Relaxed point defects in TcMo3Nb3 (Pnma)

Each is one defect in a periodic cell, named by the atoms that it adds and removes. Nearby atoms may have rearranged, and its site needn't be the most stable one. Unless it was free, the lattice is the bulk crystal's, which may come from another functional.

One Nb vacancy (Mo48Nb47Tc16), relaxed in r2SCAN:
111
Lattice="6.3886 -6.3882 0 12.7772 0 0 25.5544 0 22.4299" pbc="T T T"
Nb 5.575 -3.988 0.844
Mo 8.8 -3.988 0.838
Nb 11.963 -3.988 0.845
Mo 15.19 -3.988 0.837
Mo 2.412 -0.794 0.838
Nb 5.575 -0.794 0.844
Mo 8.801 -0.794 0.839
Nb 11.964 -0.793 0.845
Mo 10.36 -5.586 2.38
Mo 13.594 -5.586 2.387
Mo 16.748 -5.586 2.379
Mo 19.984 -5.586 2.387
Mo 7.207 -2.391 2.386
Mo 10.36 -2.392 2.381
Mo 13.595 -2.392 2.387
Mo 16.748 -2.391 2.379
Nb 8.784 -3.99 4.018
Nb 11.982 -3.99 4.045
Nb 15.173 -3.99 4.015
Nb 18.371 -3.99 4.04
Nb 5.593 -0.796 4.04
Nb 8.784 -0.796 4.018
Nb 11.982 -0.795 4.041
Nb 15.173 -0.795 4.018
Tc 13.576 -5.587 5.622
Tc 16.771 -5.587 5.613
Tc 19.965 -5.587 5.621
Tc 23.159 -5.587 5.616
Tc 10.382 -2.393 5.62
Tc 13.576 -2.393 5.619
Tc 16.771 -2.393 5.613
Tc 19.965 -2.394 5.619
Nb 15.178 -3.99 7.181
Nb 18.369 -3.991 7.209
Nb 21.566 -3.99 7.191
Nb 24.757 -3.99 7.226
Nb 11.98 -0.796 7.209
Nb 15.176 -0.796 7.186
Nb 18.368 -0.798 7.208
Nb 21.566 -0.797 7.184
Mo 16.788 -5.59 8.841
Mo 19.95 -5.588 8.849
Mo 23.182 -5.587 8.85
Mo 16.791 -2.389 8.84
Mo 19.949 -2.392 8.848
Mo 26.331 -5.588 8.856
Mo 13.557 -2.394 8.851
Mo 23.18 -2.396 8.862
Mo 18.391 -3.99 10.383
Nb 21.577 -4 10.4
Mo 24.773 -4.009 10.413
Nb 27.924 -3.988 10.379
Nb 15.172 -0.784 10.391
Mo 18.375 -0.778 10.394
Nb 21.543 -0.802 10.383
Mo 24.777 -0.815 10.391
Mo 19.962 -5.586 12.052
Mo 23.19 -5.581 12.078
Mo 26.317 -5.559 12.08
Nb 29.564 -5.601 12.058
Nb 16.793 -2.385 12.055
Mo 19.969 -2.386 12.055
Nb 23.237 -2.444 12.117
Mo 26.342 -2.4 12.075
Mo 21.565 -4.01 13.59
Mo 27.908 -3.986 13.589
Mo 31.176 -3.979 13.591
Mo 18.381 -0.759 13.57
Mo 21.549 -0.804 13.601
Mo 24.797 -0.797 13.595
Mo 27.956 -0.781 13.587
Nb 26.336 -5.56 15.204
Nb 32.763 -5.592 15.227
Nb 23.198 -5.546 15.213
Nb 19.977 -2.381 15.233
Nb 23.184 -2.412 15.235
Nb 26.328 -2.42 15.202
Nb 29.542 -2.375 15.248
Nb 29.545 -5.587 15.251
Tc 24.766 -3.986 16.813
Tc 27.95 -3.984 16.809
Tc 31.152 -3.984 16.81
Tc 34.356 -3.985 16.808
Tc 21.569 -0.791 16.812
Tc 24.764 -0.798 16.809
Tc 27.96 -0.79 16.805
Tc 31.152 -0.782 16.799
Nb 29.558 -5.582 18.408
Nb 32.749 -5.583 18.383
Nb 35.943 -5.586 18.404
Nb 39.139 -5.585 18.384
Nb 26.362 -2.386 18.384
Nb 29.557 -2.388 18.406
Nb 32.748 -2.389 18.386
Nb 35.944 -2.386 18.41
Mo 27.981 -3.986 20.045
Mo 31.135 -3.986 20.039
Mo 34.37 -3.987 20.046
Mo 37.524 -3.986 20.039
Mo 24.747 -0.792 20.041
Mo 27.982 -0.792 20.045
Mo 31.135 -0.792 20.038
Mo 34.37 -0.792 20.047
Nb 32.767 -5.584 21.58
Mo 35.929 -5.585 21.586
Nb 39.155 -5.584 21.581
Mo 42.318 -5.583 21.585
Mo 29.541 -2.39 21.585
Nb 32.766 -2.39 21.58
Mo 35.929 -2.39 21.588
Nb 39.156 -2.39 21.58

One Mo vacancy (Mo47Nb48Tc16), relaxed in r2SCAN:
111
Lattice="6.3886 -6.3882 0 12.7772 0 0 25.5544 0 22.4299" pbc="T T T"
Mo 8.798 -3.992 0.844
Mo 15.186 -3.993 0.845
Mo 2.409 -0.799 0.844
Mo 8.797 -0.798 0.845
Nb 5.571 -3.992 0.851
Nb 11.96 -3.993 0.851
Nb 5.572 -0.798 0.851
Nb 11.96 -0.799 0.851
Mo 10.357 -5.59 2.382
Mo 13.593 -5.59 2.391
Mo 16.746 -5.59 2.385
Mo 19.981 -5.59 2.39
Mo 7.203 -2.396 2.39
Mo 10.357 -2.395 2.384
Mo 13.591 -2.395 2.39
Mo 16.746 -2.396 2.384
Nb 8.784 -3.99 4.022
Nb 11.979 -3.992 4.046
Nb 15.17 -3.993 4.022
Nb 18.365 -3.99 4.047
Nb 5.59 -0.799 4.046
Nb 8.781 -0.798 4.022
Nb 11.976 -0.801 4.047
Nb 15.172 -0.801 4.022
Tc 13.576 -5.59 5.618
Tc 16.778 -5.59 5.62
Tc 19.96 -5.59 5.614
Tc 23.149 -5.59 5.612
Tc 10.381 -2.395 5.617
Tc 13.576 -2.388 5.621
Tc 16.769 -2.396 5.617
Tc 19.965 -2.403 5.621
Nb 15.185 -3.986 7.179
Nb 18.395 -4.019 7.229
Nb 21.538 -4.02 7.2
Nb 24.749 -3.984 7.2
Nb 12.006 -0.772 7.229
Nb 15.15 -0.771 7.2
Nb 18.36 -0.807 7.2
Nb 21.573 -0.806 7.179
Mo 16.819 -5.59 8.841
Mo 23.187 -5.59 8.819
Mo 26.335 -5.59 8.841
Mo 13.542 -2.39 8.836
Mo 16.78 -2.393 8.83
Mo 19.931 -2.401 8.836
Mo 23.169 -2.399 8.83
Nb 21.497 -4.027 10.322
Nb 15.109 -0.764 10.322
Mo 18.391 -4.01 10.356
Mo 24.758 -3.989 10.378
Nb 27.936 -3.98 10.375
Mo 18.369 -0.802 10.378
Nb 21.547 -0.811 10.375
Mo 24.78 -0.781 10.356
Mo 19.934 -5.59 12.044
Nb 23.155 -5.59 12.04
Mo 26.335 -5.59 12.049
Mo 19.951 -2.407 12.044
Mo 26.34 -2.384 12.044
Nb 29.571 -5.59 12.055
Nb 16.788 -2.394 12.053
Nb 23.177 -2.397 12.053
Mo 21.545 -3.991 13.58
Mo 24.777 -3.992 13.586
Mo 27.935 -3.991 13.595
Mo 31.167 -3.992 13.585
Mo 18.389 -0.799 13.586
Mo 21.547 -0.8 13.595
Mo 24.779 -0.799 13.585
Mo 27.933 -0.8 13.58
Nb 23.158 -5.59 15.245
Nb 26.355 -5.59 15.223
Nb 32.745 -5.59 15.215
Nb 19.968 -2.394 15.226
Nb 26.357 -2.397 15.226
Nb 29.545 -5.59 15.253
Nb 23.159 -2.396 15.251
Nb 29.548 -2.395 15.251
Tc 24.76 -3.993 16.814
Tc 27.954 -3.993 16.822
Tc 31.148 -3.993 16.815
Tc 34.342 -3.993 16.817
Tc 21.565 -0.799 16.822
Tc 24.76 -0.799 16.815
Tc 27.954 -0.798 16.817
Tc 31.148 -0.798 16.814
Nb 29.551 -5.59 18.418
Nb 32.743 -5.59 18.39
Nb 35.941 -5.59 18.415
Nb 39.131 -5.59 18.392
Nb 26.354 -2.396 18.392
Nb 29.552 -2.396 18.415
Nb 32.743 -2.395 18.392
Nb 35.941 -2.396 18.415
Mo 31.131 -3.993 20.046
Mo 37.518 -3.992 20.046
Mo 24.742 -0.799 20.046
Mo 31.13 -0.799 20.046
Mo 27.977 -3.992 20.054
Mo 34.365 -3.993 20.052
Mo 27.976 -0.799 20.052
Mo 34.366 -0.799 20.054
Nb 32.763 -5.59 21.587
Mo 35.926 -5.59 21.593
Nb 39.151 -5.59 21.587
Mo 42.313 -5.59 21.594
Mo 29.537 -2.395 21.593
Nb 32.763 -2.395 21.587
Mo 35.925 -2.396 21.593
Nb 39.151 -2.396 21.587

One Tc vacancy (Mo48Nb48Tc15), relaxed in r2SCAN:
111
Lattice="6.3886 -6.3882 0 12.7772 0 0 25.5544 0 22.4299" pbc="T T T"
Mo 8.794 -3.991 0.847
Mo 15.183 -3.991 0.846
Mo 2.405 -0.801 0.847
Mo 8.794 -0.8 0.846
Nb 5.564 -3.99 0.857
Nb 11.954 -3.991 0.852
Nb 5.565 -0.8 0.852
Nb 11.952 -0.801 0.857
Mo 10.343 -5.59 2.387
Mo 13.587 -5.59 2.39
Mo 16.748 -5.59 2.389
Mo 19.973 -5.59 2.382
Mo 7.198 -2.404 2.395
Mo 10.351 -2.396 2.39
Mo 13.587 -2.387 2.395
Mo 16.739 -2.395 2.39
Nb 8.753 -4.015 4.042
Nb 11.969 -3.986 4.035
Nb 15.172 -3.987 4.011
Nb 5.58 -0.806 4.035
Nb 8.784 -0.804 4.011
Nb 15.142 -0.776 4.042
Nb 18.389 -4.019 4.07
Nb 12.001 -0.772 4.07
Tc 13.569 -5.59 5.611
Tc 16.759 -5.59 5.605
Tc 23.157 -5.59 5.603
Tc 10.375 -2.396 5.604
Tc 13.569 -2.401 5.611
Tc 16.764 -2.395 5.604
Tc 19.958 -2.39 5.611
Nb 21.531 -4.02 7.145
Nb 15.143 -0.771 7.145
Nb 15.176 -3.985 7.18
Nb 18.384 -4.016 7.173
Nb 24.742 -3.987 7.204
Nb 11.996 -0.775 7.173
Nb 18.353 -0.804 7.204
Nb 21.564 -0.806 7.18
Mo 16.795 -5.59 8.82
Mo 19.942 -5.59 8.843
Mo 23.167 -5.59 8.818
Mo 26.328 -5.59 8.833
Mo 13.551 -2.387 8.827
Mo 16.787 -2.396 8.817
Mo 19.939 -2.404 8.827
Mo 23.176 -2.395 8.817
Mo 18.379 -3.99 10.369
Nb 21.548 -3.99 10.358
Mo 24.769 -3.991 10.368
Nb 27.934 -3.991 10.362
Nb 15.159 -0.802 10.358
Mo 18.381 -0.8 10.368
Nb 21.545 -0.8 10.362
Mo 24.768 -0.801 10.369
Mo 19.956 -5.59 12.046
Mo 26.343 -5.59 12.049
Mo 19.956 -2.395 12.048
Mo 26.344 -2.396 12.048
Nb 23.181 -5.59 12.053
Nb 29.569 -5.59 12.056
Nb 16.793 -2.396 12.055
Nb 23.182 -2.396 12.055
Mo 21.55 -3.992 13.593
Mo 24.784 -3.993 13.587
Mo 27.938 -3.993 13.594
Mo 31.173 -3.992 13.587
Mo 18.396 -0.798 13.587
Mo 21.549 -0.798 13.594
Mo 24.784 -0.799 13.587
Mo 27.938 -0.799 13.593
Nb 26.361 -5.59 15.226
Nb 32.749 -5.59 15.227
Nb 19.972 -2.395 15.225
Nb 26.361 -2.396 15.225
Nb 23.163 -5.59 15.25
Nb 29.551 -5.59 15.252
Nb 23.163 -2.396 15.25
Nb 29.552 -2.396 15.25
Tc 24.762 -3.992 16.819
Tc 27.957 -3.992 16.826
Tc 31.151 -3.993 16.819
Tc 34.345 -3.993 16.826
Tc 21.569 -0.799 16.826
Tc 24.763 -0.798 16.819
Tc 27.957 -0.798 16.826
Tc 31.15 -0.799 16.819
Nb 29.554 -5.59 18.42
Nb 32.745 -5.59 18.393
Nb 35.943 -5.59 18.419
Nb 39.134 -5.59 18.392
Nb 26.356 -2.396 18.394
Nb 29.554 -2.396 18.421
Nb 32.745 -2.395 18.394
Nb 35.942 -2.396 18.421
Mo 27.976 -3.993 20.058
Mo 31.13 -3.993 20.052
Mo 34.365 -3.992 20.058
Mo 37.519 -3.993 20.051
Mo 24.741 -0.799 20.052
Mo 27.976 -0.799 20.058
Mo 31.13 -0.798 20.051
Mo 34.364 -0.798 20.058
Nb 32.759 -5.59 21.593
Mo 35.923 -5.59 21.595
Nb 39.149 -5.59 21.589
Mo 42.311 -5.59 21.598
Mo 29.533 -2.396 21.598
Nb 32.759 -2.396 21.59
Mo 35.922 -2.396 21.598
Nb 39.147 -2.395 21.59
